Relaxed structures: Fm-3m Pt(100) on I4/mmm SnF4(001)

2 cells of Pt(100) on 1 of SnF4(001), with [010] along [100]; the film is strained by +3.3% and +3.3% in the plane and −5.6% along its normal. The learned potential PET-MAD placed the film on the substrate, for up to three pairs of terminations. DFT then relaxed up to 6 Å on each side of the interface, with the rest of the substrate held and the rest of the film rigid, and the same atoms of each slab alone.

The interface (F20Pt12Sn5), relaxed in r2SCAN+rVV10:
37
Lattice="4.0647 0 0 0 4.0647 0 0 0 44.8" pbc="T T F"
F 4.053 0 7.114
F 4.063 2.03 8.976
F 2.028 4.061 8.977
Sn 4.061 4.061 8.991
F 4.061 0.003 10.882
F 2.03 2.034 11.014
F 2.032 0 12.906
F 0 2.032 12.906
Sn 2.032 2.032 12.906
F 0 0 14.809
F 2.032 2.032 14.806
Sn 0 0 16.709
F 2.032 0 16.709
F 0 2.032 16.709
F 0 0 18.609
F 2.032 2.032 18.612
F 2.032 0 20.512
F 0 2.032 20.512
Sn 2.032 2.032 20.512
F 0.004 0.021 22.414
F 2.034 2.04 22.411
Sn 0.004 0.038 24.306
F 2.035 0.025 24.39
F 0.003 2.07 24.39
F 0.002 0.062 26.211
Pt 0.049 1.53 28.542
Pt 2.078 3.518 28.553
Pt 2.08 1.496 30.343
Pt 0.048 3.528 30.338
Pt 0.048 1.493 32.161
Pt 2.08 3.529 32.161
Pt 2.08 1.497 33.997
Pt 0.048 3.53 33.997
Pt 0.05 1.498 35.851
Pt 2.082 3.53 35.851
Pt 2.083 1.499 37.657
Pt 0.05 3.531 37.657

The strained slab of Fm-3m Pt(100) alone (Pt12), relaxed in r2SCAN+rVV10:
12
Lattice="4.0647 0 0 0 4.0647 0 0 0 22.4" pbc="T T F"
Pt 0.047 1.521 6.675
Pt 2.079 3.553 6.675
Pt 2.079 1.521 8.465
Pt 0.046 3.553 8.465
Pt 0.046 1.521 10.289
Pt 2.079 3.553 10.289
Pt 2.079 1.521 12.127
Pt 0.046 3.553 12.127
Pt 0.049 1.521 13.981
Pt 2.081 3.553 13.981
Pt 2.081 1.522 15.788
Pt 0.049 3.555 15.788
